Relaxed crystal structures

Sr3AgFe2O8 (Pmm2), relaxed in r2SCAN:
{"group": "Pmm2", "cell": {"a": 3.915, "b": 12.031, "c": 3.75}, "sites": [["Ag", "1a", 0, 0, 0], ["Sr", "1d", 0.5, 0.5, 0.4699], ["Sr", "2h", 0.5, 0.1865, 0.4689], ["Fe", "2g", 0, 0.3392, 0.9691], ["O", "1b", 0, 0.5, 0.97], ["O", "1c", 0.5, 0, 0.1199], ["O", "2g", 0, 0.1744, 0.965], ["O", "2g", 0, 0.3366, 0.47], ["O", "2h", 0.5, 0.3386, 0.9718]]}

AgFeO2 (R-3m), relaxed in r2SCAN:
{"group": "R-3m", "cell": {"a": 3.034, "c": 18.628}, "sites": [["Ag", "3a", 0, 0, 0], ["Fe", "3b", 0, 0, 0.5], ["O", "6c", 0, 0, 0.112]]}

AgFe2O4 (P-1), relaxed in r2SCAN:
{"group": "P-1", "cell": {"a": 2.985, "b": 5.078, "c": 6.509, "alpha": 69.61, "beta": 85.27, "gamma": 88.26}, "sites": [["Ag", "1a", 0, 0, 0], ["Fe", "1b", 0, 0, 0.5], ["Fe", "1h", 0.5, 0.5, 0.5], ["O", "2i", 0.0146, 0.7509, 0.3344], ["O", "2i", 0.4142, 0.7705, 0.661]]}

AgFe2O4 (P2/m), relaxed in r2SCAN:
{"group": "P2/m", "cell": {"a": 5.073, "b": 2.889, "c": 6.814, "beta": 115.72}, "sites": [["Ag", "1a", 0, 0, 0], ["Fe", "1f", 0, 0.5, 0.5], ["Fe", "1g", 0.5, 0, 0.5], ["O", "2m", 0.0869, 0, 0.3326], ["O", "2n", 0.556, 0.5, 0.3419]]}

Ag2FeO3 (C2), relaxed in r2SCAN:
{"group": "C2", "cell": {"a": 5.34, "b": 9.241, "c": 6.467, "beta": 106.21}, "sites": [["Ag", "2a", 0, 0, 0], ["Fe", "2a", 0, 0.3329, 0], ["Fe", "2a", 0, 0.6652, 0], ["Ag", "2b", 0, 0.1733, 0.5], ["Ag", "2b", 0, 0.5051, 0.5], ["Ag", "2b", 0, 0.8221, 0.5], ["O", "4c", 0.4558, 0.0088, 0.1712], ["O", "4c", 0.8471, 0.1915, 0.17], ["O", "4c", 0.8727, 0.7989, 0.1682]]}

Ag2FeO3 (C2/m), relaxed in PBE+U:
{"group": "C2/m", "cell": {"a": 5.439, "b": 9.52, "c": 6.547, "beta": 106.36}, "sites": [["Ag", "2a", 0, 0, 0], ["Ag", "2d", 0, 0.5, 0.5], ["Ag", "4g", 0, 0.3228, 0], ["Fe", "4h", 0, 0.1655, 0.5], ["O", "4i", 0.0828, 0, 0.3294], ["O", "8j", 0.1215, 0.3186, 0.3304]]}

SrFeO3 (R-3m), relaxed in r2SCAN:
{"group": "R-3m", "cell": {"a": 5.446, "c": 26.928}, "sites": [["Sr", "6c", 0, 0, 0.1272], ["Sr", "6c", 0, 0, 0.2881], ["Fe", "3a", 0, 0, 0], ["Fe", "3b", 0, 0, 0.5], ["Fe", "6c", 0, 0, 0.4107], ["O", "18h", 0.4882, 0.5118, 0.1241], ["O", "18h", 0.4964, 0.5036, 0.2917]]}

SrFeO3 (R3m), relaxed in r2SCAN:
{"group": "R3m", "cell": {"a": 5.478, "c": 20.494}, "sites": [["Sr", "3a", 0, 0, 0], ["Sr", "3a", 0, 0, 0.2138], ["Sr", "3a", 0, 0, 0.781], ["Fe", "3a", 0, 0, 0.3791], ["Fe", "3a", 0, 0, 0.4933], ["Fe", "3a", 0, 0, 0.6153], ["O", "9b", 0.1622, 0.8378, 0.3285], ["O", "9b", 0.8433, 0.1567, 0.4365], ["O", "9b", 0.1546, 0.8454, 0.5468]]}

SrFeO3 (C2/m), relaxed in r2SCAN:
{"group": "C2/m", "cell": {"a": 9.433, "b": 5.416, "c": 9.585, "beta": 98.66}, "sites": [["Sr", "4i", 0.3319, 0, 0.3809], ["Sr", "4i", 0.3329, 0, 0.8811], ["Fe", "2a", 0, 0, 0], ["Fe", "2c", 0, 0, 0.5], ["Fe", "4i", 0.0006, 0, 0.2532], ["O", "4i", 0.1526, 0, 0.1534], ["O", "4i", 0.155, 0, 0.6494], ["O", "8j", 0.0772, 0.2281, 0.8886], ["O", "8j", 0.0785, 0.2313, 0.3915]]}

Fe4O5 (Cmcm), relaxed in r2SCAN:
{"group": "Cmcm", "cell": {"a": 2.914, "b": 9.682, "c": 12.451}, "sites": [["Fe", "4a", 0, 0, 0], ["Fe", "8f", 0, 0.2515, 0.1185], ["Fe", "4c", 0, 0.487, 0.25], ["O", "4c", 0, 0.1406, 0.25], ["O", "8f", 0, 0.3585, 0.5432], ["O", "8f", 0, 0.0989, 0.6437]]}
